Relaxed structures: amorphous Ta85Ba8Hf7 oxide

A learned potential made each cell by melting and quenching, and DFT then relaxed it at 0 K.

A cell of the glass, with its volume free (Ba2Hf2O71Ta26), relaxed in r2SCAN+rVV10:
101
Lattice="11.2905 0 0 0 11.2905 0 0 0 11.2905" pbc="T T T"
O 3.267 1.31 0.079
O 10.457 2.493 0.052
O 6.379 5.098 0.057
O 8.11 7.384 0.35
O 3.971 6.118 0.451
Ta 9.975 7.047 0.664
O 7.513 9.998 0.941
O 4.147 3.435 1.205
O 5.757 1.17 1.388
Ta 6.54 8.231 1.443
O 8.075 1.02 1.647
Ta 4.99 5.145 1.72
O 4.756 8.506 1.658
Ta 9.872 2.066 1.765
O 9.396 5.545 1.793
O 1.803 7.057 1.799
Ta 2.818 8.883 1.939
Ta 3.807 1.192 1.952
O 6.557 6.478 2.241
O 10.315 8.025 2.198
O 1.288 10.051 2.164
O 3.733 10.675 2.238
O 10.178 0.146 2.274
O 8.523 3.213 2.464
O 2.161 1.698 2.639
Ta 8.28 10.533 2.715
O 6.369 4.162 2.884
Hf 6.724 2.152 3.004
O 11.087 2.632 2.982
O 7.073 9.08 3.14
Ta 8.133 5.193 3.171
O 4.025 5.699 3.163
O 4.737 1.836 3.6
O 1.965 4.232 3.633
Ta 0.161 10.504 3.593
Hf 2.095 6.259 3.745
O 3.006 8.203 3.686
O 8.519 6.889 3.861
O 9.554 9.761 3.915
O 7.425 0.357 3.956
O 0.028 6.229 3.971
Ta 1.434 2.589 4.207
Ta 10.249 7.674 4.206
O 0.48 8.925 4.548
O 0.712 0.615 4.617
O 8.924 4.385 4.73
O 6.608 2.483 5.051
O 2.928 2.193 5.403
Ba 5.001 8.829 5.368
O 9.133 1.751 5.46
O 0.284 3.382 5.618
O 6.542 6.248 5.717
O 1.988 6.396 5.707
Ta 4.78 2.075 5.766
O 5.606 0.304 5.876
Ta 7.553 0.81 6.03
O 9.648 7.828 6.031
Ta 9.834 3.374 6.134
O 8.409 10.532 6.475
O 5.153 3.834 6.717
O 4.119 6.707 6.998
Ta 5.673 5.691 7.142
O 6.862 8.687 7.21
O 2.155 8.937 7.254
O 9.506 4.797 7.389
Ta 2.168 7.167 7.406
Ta 8.794 8.758 7.394
O 7.264 1.837 7.606
O 4.586 1.693 7.73
O 10.303 2.283 7.863
O 0.328 6.746 7.959
O 10.341 9.617 8.203
O 4.552 9.429 8.26
Ta 5.878 2.838 8.594
O 6.779 4.595 8.603
O 8.792 7.173 8.592
O 6.081 6.892 8.711
Ta 10.269 5.773 8.794
Ta 6.099 8.946 9.02
O 8.017 9.638 9.19
O 2.611 6.681 9.283
Ba 2.61 10.695 9.302
O 11.173 4.225 9.398
O 1.776 2.326 9.501
Ta 11.176 2.316 9.508
O 4.319 3.712 9.536
O 11.226 0.312 9.833
Ta 9.788 10.303 9.881
O 6.411 2.063 10.222
Ta 7.233 6.178 10.179
O 5.805 10.595 10.256
O 9.076 5.534 10.397
O 8.636 0.498 10.458
Ta 3.072 3.178 10.766
O 0.175 6.599 10.816
O 6.089 7.934 10.752
Ta 2.2 6.611 11.101
O 10.163 8.946 11.051
Ta 6.887 0.475 11.19
O 1.964 4.586 11.23
O 2.56 8.573 11.28

A cell of the glass, with its volume free (Ba3Hf2O72Ta26), relaxed in r2SCAN+rVV10:
103
Lattice="11.3391 0 0 0 11.3391 0 0 0 11.3391" pbc="T T T"
O 7.356 4.204 0.038
O 5.712 1.625 0.399
Ta 7.461 0.409 0.699
O 1.934 1.659 0.679
O 10.768 3.481 0.749
Ta 3.72 1.123 0.789
Ta 5.684 3.631 0.936
O 9.07 10.818 0.865
Ta 11.01 10.995 0.855
Ba 1.937 4.533 1.141
Ta 2.587 8.875 1.148
O 6.888 7.874 1.216
O 4.363 8.131 1.211
O 1.436 10.383 1.199
O 8.672 2.207 1.351
O 4.946 5.404 1.444
O 3.981 2.904 1.616
O 1.42 7.419 1.568
Ba 9.458 7.409 1.78
O 10.881 1.091 2.07
Ta 5.571 6.999 2.221
O 3.888 0.135 2.427
O 6.99 0.069 2.505
Ta 10.275 2.834 2.492
O 6.594 3.521 2.55
O 9.367 4.708 2.564
O 10.781 9.901 2.659
O 7.095 6.156 3.159
O 2.716 8.853 3.2
O 0.558 3.06 3.523
O 2.105 5.548 3.469
Ta 1.506 7.274 3.637
Ta 7.847 4.516 3.741
O 11.067 7.399 3.897
O 8.935 2.743 4.013
O 4.791 7.225 3.969
O 8.502 9.29 4.041
O 5.322 9.761 4.002
Ta 4.087 0.41 4.265
Ta 10.234 10.274 4.34
Ta 7.045 10.577 4.252
O 2.994 1.923 4.502
O 8.715 0.252 4.694
O 11.001 0.794 4.652
O 5.786 0.88 4.761
O 6.406 3.85 5.112
Ba 3.984 4.746 5.061
Ta 3.958 8.651 5.073
Ta 1.15 2.252 5.249
O 3.204 10.46 5.342
O 8.494 5.111 5.436
O 2.491 7.494 5.385
O 0.192 9.688 5.592
Ta 9.467 1.796 5.686
O 10.851 2.983 6.013
O 1.917 3.71 6.236
O 6.96 10.346 6.19
O 1.419 0.755 6.441
O 4.996 8.779 6.629
Ta 7.228 4.369 6.754
O 8.123 2.559 6.87
O 5.717 5.53 7.127
O 9.77 0.708 7.246
Ta 1.092 10.361 7.198
O 2.457 9.202 7.762
Ta 6.019 10.068 7.782
O 3.804 3.006 7.907
O 8.446 5.324 7.966
Ta 1.98 4.005 8.217
O 0.389 5.084 8.225
O 10.98 9.837 8.182
O 6.759 0.713 8.294
O 0.945 2.313 8.347
O 4.491 11.229 8.332
O 6.364 3.519 8.427
Ta 8.57 1.334 8.624
O 3.272 5.478 8.574
O 10.157 7.466 8.684
O 7.412 9.161 8.7
Ta 10.026 5.648 8.846
Hf 5.048 1.921 8.923
Ta 5.101 5.123 8.96
O 1.828 11.205 9.098
O 9.498 3.01 9.232
O 4.967 8.982 9.301
O 9.025 11.021 9.435
Ta 9.635 9.212 9.507
Ta 3.245 9.795 9.493
O 5.854 6.503 9.918
Ta 1.478 1.601 9.996
O 1.945 3.576 10.109
O 3.529 1.498 10.175
O 4.878 3.813 10.383
O 7.942 1.689 10.5
O 9.717 5.274 10.637
Hf 6.581 8.381 10.568
O 2.414 8.468 10.555
O 11.186 0.905 10.709
O 8.545 8.101 10.653
O 10.819 9.412 10.928
Ta 9.018 3.367 11.098
O 6.587 10.37 11.161
O 3.631 10.567 11.292

A cell of the glass, with its volume free (Ba2Hf2O71Ta26), relaxed in r2SCAN+rVV10:
101
Lattice="11.3202 0 0 0 11.3202 0 0 0 11.3202" pbc="T T T"
O 2.321 6.923 0.099
Ta 0.58 11.202 0.201
Ta 3.217 8.534 0.312
O 7.945 1.674 0.413
Ta 6.02 2.338 0.394
O 10.487 2.711 0.403
O 7.481 6.492 0.526
O 5.163 8.424 0.504
O 1.942 9.946 0.701
O 6.865 10.532 0.699
O 1.437 4.555 0.851
Ta 7.032 8.443 0.917
O 6.466 4.054 1.022
O 9.978 5.628 1.204
Ta 9.575 1.426 1.522
O 8.955 8.297 1.788
O 11.247 0.502 1.904
O 5.545 1.399 1.935
Ta 2.014 6.064 1.908
O 0.474 7.311 2.178
Ta 6.794 5.46 2.287
O 3.25 7.723 2.26
O 3.558 5.104 2.577
O 5.801 6.987 2.564
Ta 9.972 7.015 2.626
Ta 6.482 11.145 2.552
O 8.239 0.439 2.665
O 6.709 9.2 2.74
O 9.578 2.834 2.833
O 4.403 10.195 2.755
O 8.407 5.723 3.052
O 1.014 5.216 3.401
Ta 4.704 8.479 3.439
O 3.196 2.439 3.693
O 5.956 4.588 3.831
Ta 3.996 3.968 4.105
O 0.734 10.111 4.144
O 6.112 11.167 4.437
O 9.895 7.272 4.506
O 9.99 0.848 4.64
Ta 9.676 2.701 4.712
Ba 3.151 0.037 4.792
O 3.583 8.445 4.862
O 8.979 9.805 4.882
O 7.868 3.169 5.012
O 10.174 4.612 4.999
O 6.167 8.473 5.143
O 0.432 2.732 5.152
Ta 0.9 4.641 5.178
O 2.849 4.937 5.247
Ta 10.761 10.522 5.263
O 5.045 3.175 5.643
Ta 7.312 10.18 5.601
Ta 6.556 4.246 5.899
O 7.709 6.01 5.903
O 0.4 6.21 6.157
Ta 9.715 6.242 6.187
O 0.473 0.518 6.441
O 5.295 5.753 6.507
O 7.461 0.388 6.618
O 9.813 2.431 6.787
Ta 6.31 7.347 6.832
O 11.295 9.538 6.907
O 1.306 3.969 7.103
Ba 2.694 7.098 7.06
O 7.531 9.007 7.115
O 4.802 11.312 7.117
Ta 0.416 2.383 7.286
O 9.722 7.626 7.423
O 7.072 3.306 7.527
O 2.656 9.86 7.483
O 9.416 4.882 7.571
O 4.905 8.353 7.634
Hf 6.224 1.294 8.002
Ta 1.075 10.646 7.973
O 1.721 1.251 8.276
O 4.469 2.399 8.326
Ta 8.933 3.229 8.474
O 7.17 7.049 8.506
Ta 4.498 10.076 8.556
Ta 8.595 8.454 8.773
O 8.248 1.481 8.903
O 9.102 10.236 8.879
O 10.818 2.725 9
O 6.268 10.574 9.039
Ta 3.264 1.991 9.639
O 2.086 3.517 9.622
O 3.608 0.082 9.682
O 0.535 10.365 9.729
O 3.477 8.81 9.805
O 8.38 4.196 10.045
O 9.62 7.347 10.032
O 6.165 1.38 10.084
O 10.943 5.054 10.155
Hf 7.958 11.228 10.309
O 7.726 8.942 10.525
Ta 0.585 3.588 10.804
Ta 9.252 5.732 10.835
O 1.418 1.454 11.006
O 4.199 2.638 11.183
O 9.855 0.003 11.283

A cell of the glass, with its volume free (Ba3Hf2O72Ta26), relaxed in r2SCAN+rVV10:
103
Lattice="11.3501 0 0 0 11.3501 0 0 0 11.3501" pbc="T T T"
O 7.71 1.609 0.008
Ta 8.819 11.267 0.102
Ta 10.944 2.813 0.19
O 1.58 10.901 0.184
O 2.268 7.131 0.314
O 7.16 10.403 0.274
O 10.274 4.411 0.497
Ta 4.998 4.283 0.584
O 9.318 8.046 0.829
O 6.613 5.567 0.913
Ta 3.997 7.391 1.162
O 5.671 8.579 1.239
O 3.842 2.885 1.338
O 9.712 1.598 1.434
O 3.346 9.282 1.428
Ta 5.297 10.455 1.405
O 1.032 2.912 1.451
O 3.948 5.524 1.644
O 9.498 10.542 1.776
Ta 7.543 2.062 1.919
O 0.293 9.041 1.917
O 6.226 3.407 2.034
Ta 1.752 10.199 2.03
O 3.373 0.308 2.094
O 6.31 0.667 2.069
Ta 2.544 1.957 2.27
O 0.836 0.557 2.527
O 8.647 3.774 2.493
Ba 0.667 5.669 2.556
Ta 9.525 8.576 2.558
Ta 7.336 5.33 2.655
O 8.496 6.753 2.881
Ta 10.31 0.603 3.183
O 3.802 7.428 3.252
O 5.035 10.13 3.353
O 5.748 5.79 3.517
O 8.461 1.397 3.554
O 8.09 9.269 3.654
O 2.289 9.781 3.844
O 10.763 7.844 3.916
O 2.743 2.403 4.039
O 10.834 2.089 4.194
O 2.544 5.132 4.203
O 10.546 10.436 4.235
Ta 9.352 3.359 4.342
O 10.405 4.779 4.413
Ta 3.951 9.027 4.363
O 7.48 4.265 4.554
Ta 4.16 5.797 4.621
O 5.849 8.238 4.952
O 4.637 3.899 5.36
Ta 10.987 8.862 5.537
Ta 7.462 9.146 5.493
O 3.594 7.314 5.703
Ta 3.406 2.485 5.875
O 8.843 2.838 6.143
O 1.408 9.443 6.141
O 1.846 1.167 6.19
O 4.606 1.154 6.16
O 9.237 8.949 6.171
O 4.203 9.64 6.2
O 6.764 10.712 6.242
Ta 6.772 4.478 6.346
O 5.633 5.962 6.275
O 11.304 7.216 6.387
Ta 5.14 7.904 6.985
O 7.073 8.004 7.053
O 10.829 10.739 7.074
O 8.27 5.13 7.198
Ta 1.486 11.003 7.174
O 11.153 4.614 7.444
Ta 5.219 11.037 7.447
O 2.914 3.288 7.539
O 6.362 3.194 7.633
Ta 9.621 3.629 7.702
O 10.703 2.009 7.904
Ta 0.269 6.407 8.082
O 3.249 11.073 8.091
O 4.404 6.849 8.306
O 5.439 9.376 8.343
Ta 10.145 0.383 8.641
O 8.353 0.813 8.567
O 1.441 7.832 8.592
O 5.707 0.793 8.822
O 1.794 5.418 8.985
O 0.926 11.128 9.047
O 10.279 6.811 9.204
Hf 6.994 2.286 9.332
O 8.734 3.429 9.32
Ta 2.444 3.449 9.395
Hf 2.978 6.996 9.677
O 2.9 1.714 9.927
O 0.671 3.222 10.02
O 3.023 9.142 9.968
O 9.45 10.216 10.016
Ta 2.873 10.984 10.118
Ba 7.248 7.823 10.403
O 10.271 1.166 10.479
O 5.963 3.466 10.54
O 3.569 4.459 10.518
Ba 0.087 8.684 10.65
O 4.752 6.92 10.848
O 4.483 11.1 11.158

A cell of the glass, with its volume free (Ba2Hf2O71Ta26), relaxed in r2SCAN+rVV10:
101
Lattice="11.231 0 0 0 11.231 0 0 0 11.231" pbc="T T T"
O 1.829 9.541 0.121
O 7.264 4.423 0.236
Ta 9.189 9.211 0.322
O 6.992 0.665 0.702
O 4.964 9.68 0.813
O 9.718 4.957 0.902
Ta 7.246 2.61 0.952
O 0.031 2.536 1.089
O 7.716 7.159 1.067
O 10.325 7.876 1.099
Ba 1.644 7.224 1.151
Ta 5.933 8.099 1.271
O 5.492 2.849 1.626
O 2.699 1.811 1.827
O 4.423 7.187 1.846
Ta 9.295 6.35 1.951
O 3.654 4.81 2.131
O 8.78 9.832 2.094
O 8.355 2.754 2.412
O 0.671 11.175 2.524
Ta 0.938 1.828 2.62
Ta 3.885 3.002 2.769
O 6.61 8.703 2.877
O 10.933 6.272 3.015
O 8.497 5.335 3.316
Ta 4.157 6.174 3.528
O 10.715 3.089 3.616
O 7.003 0.08 3.749
O 1.989 3.161 3.673
O 6.045 5.959 3.712
O 2.294 6.706 3.747
Ta 7.997 9.683 3.823
O 0.461 8.607 3.938
O 4.786 1.812 4.038
O 6.761 3.505 4.223
Ta 8.928 3.643 4.172
O 4.468 8.125 4.347
Ta 0.234 10.431 4.272
O 4.183 4.258 4.385
O 9.629 10.58 4.536
O 0.688 1.279 4.62
Ta 0.632 6.597 4.641
O 8.94 8.032 4.602
Ta 6.569 1.577 4.772
O 8.476 1.983 5.037
Ta 0.683 3.247 5.32
O 10.582 4.883 5.282
Ta 6.326 5.024 5.38
O 1.735 5.025 5.483
O 6.92 9.175 5.54
O 4.392 6.144 5.686
O 8.207 4.555 5.875
Ta 5.221 8.103 6.007
O 1.059 10.262 5.973
O 6.817 6.762 6.175
Ta 3.443 4.308 6.269
O 0.522 7.454 6.29
O 2.333 2.8 6.371
Ta 8.466 8.003 6.442
O 6.298 0.918 6.469
O 5.341 3.928 6.643
O 10.648 2.895 6.748
O 4.444 9.698 6.653
O 9.284 6.482 7.175
O 9.67 9.306 7.212
Ta 9.718 4.576 7.405
Hf 0.439 9.113 7.396
Hf 5.15 11.152 7.763
O 4.682 7.339 7.876
O 8.241 3.291 7.993
O 3.158 5.037 8.016
O 0.338 5.089 7.969
O 7.191 8.572 7.99
O 4.203 1.658 8.211
Ba 9.458 0.802 8.492
O 1.86 8.388 8.703
O 0.821 10.767 8.72
O 7.154 5.937 8.958
O 6.581 11.05 9.141
Ta 1.566 4.659 9.346
Ta 4.467 6.187 9.281
O 9.443 4.759 9.428
O 4.124 10.329 9.434
O 0.389 3.03 9.532
O 5.299 4.434 9.458
Ta 7.476 4.105 9.582
Ta 7.35 7.705 9.591
Ta 2.228 9.931 9.666
Ta 4.484 2.569 9.781
O 6.461 2.438 10.044
O 9.132 7.927 9.958
O 2.863 3.398 10.147
O 2.838 6.202 10.151
O 5.548 7.271 10.541
O 8.861 2.604 10.726
O 9.892 10.593 10.69
O 0.603 5.181 10.858
Ta 5.76 10.961 10.882
O 4.436 1.123 10.991
Ta 10.506 3.612 10.951
O 7.175 9.248 11

A cell of the glass, with its volume free (Ba2Hf3O68Ta24), relaxed in r2SCAN+rVV10:
97
Lattice="11.0233 0 0 0 11.0233 0 0 0 11.0233" pbc="T T T"
Ta 10.322 1.352 0.051
O 4.367 7.843 0.118
O 8.953 8.135 0.242
O 2.604 2.287 0.319
Ta 6.023 4.761 0.463
O 8.477 0.283 0.75
O 6.599 6.889 0.7
O 9.328 3.163 0.973
O 4.994 0.867 1.103
Ta 3.029 3.981 1.131
O 1.302 7.417 1.089
O 4.478 5.501 1.429
Ta 8.212 7.457 1.809
O 10.773 0.955 1.89
O 6.765 3.866 1.899
O 8.735 5.714 1.942
Ta 4.805 7.501 1.97
O 4.985 9.386 2.132
O 1.603 4.228 2.256
O 3.995 3.166 2.596
Ta 4.761 0.097 2.841
O 2.775 0.259 2.837
O 8.26 9.11 2.815
Hf 8.723 0.228 2.855
Ta 8.454 3.931 2.938
O 3.239 7.44 2.909
O 10.267 7.735 2.945
Ta 1.238 7.538 2.977
O 6.4 7.109 3.062
O 6.695 0.203 3.196
Ta 0.995 0.422 3.483
O 8.563 2.127 3.495
O 10.206 4.341 3.527
O 10.404 10.338 3.618
O 0.717 2.198 3.963
O 1.329 6.044 4.037
O 1.473 9.065 4.128
Ta 0.894 4.132 4.183
O 7.652 4.872 4.347
O 5.102 1.563 4.365
Ta 4.407 3.392 4.437
O 5.085 5.118 4.376
Ta 9.405 8.638 4.555
O 4.873 10.105 4.661
O 8.394 10.67 4.91
O 2.673 3.713 4.975
Ta 6.482 6.402 4.989
O 7.78 7.803 5.08
Ta 6.545 0.171 5.311
O 10.107 6.972 5.313
O 1.308 0.239 5.372
O 4.986 7.398 5.678
O 0.315 4.523 6.032
O 10.347 9.378 6.053
Ta 1.263 9.509 6.177
O 4.847 3.334 6.404
O 7.144 1.571 6.496
O 1.429 7.509 6.453
Hf 4.771 9.237 6.545
O 6.681 9.763 6.558
O 6.815 5.728 6.815
Ta 0.038 6.272 6.784
O 4.892 0.413 6.863
Ba 9.779 0.997 6.897
O 2.862 9.568 7.258
Ba 3.642 5.672 7.497
Ta 5.466 2.05 7.605
O 0.606 10.385 7.812
O 9.741 7.147 7.885
O 5.005 8.137 8.286
O 6.614 3.455 8.425
O 9.19 4.524 8.529
Ta 7.355 5.139 8.512
O 1.015 5.863 8.486
O 3.957 2.296 8.776
O 8.679 9.949 8.869
O 7.624 7.135 9.208
Hf 1.7 9.788 9.317
O 2.483 7.912 9.449
Ta 9.283 8.23 9.354
O 6.066 1.019 9.528
O 8.951 1.363 9.577
O 5.605 5.724 9.565
O 0.106 8.4 9.805
Ta 5.789 7.764 9.899
O 3.248 10.865 10.03
Ta 7.585 0.051 10.086
O 0.005 2.895 10.147
Ta 1.343 6.67 10.261
O 0.426 0.062 10.421
Ta 9.701 4.261 10.432
O 6.621 9.439 10.403
Ta 4.086 1.427 10.497
O 7.754 4.693 10.539
O 2.477 5.217 10.722
O 10.552 5.849 10.736
O 4.871 3.396 10.984
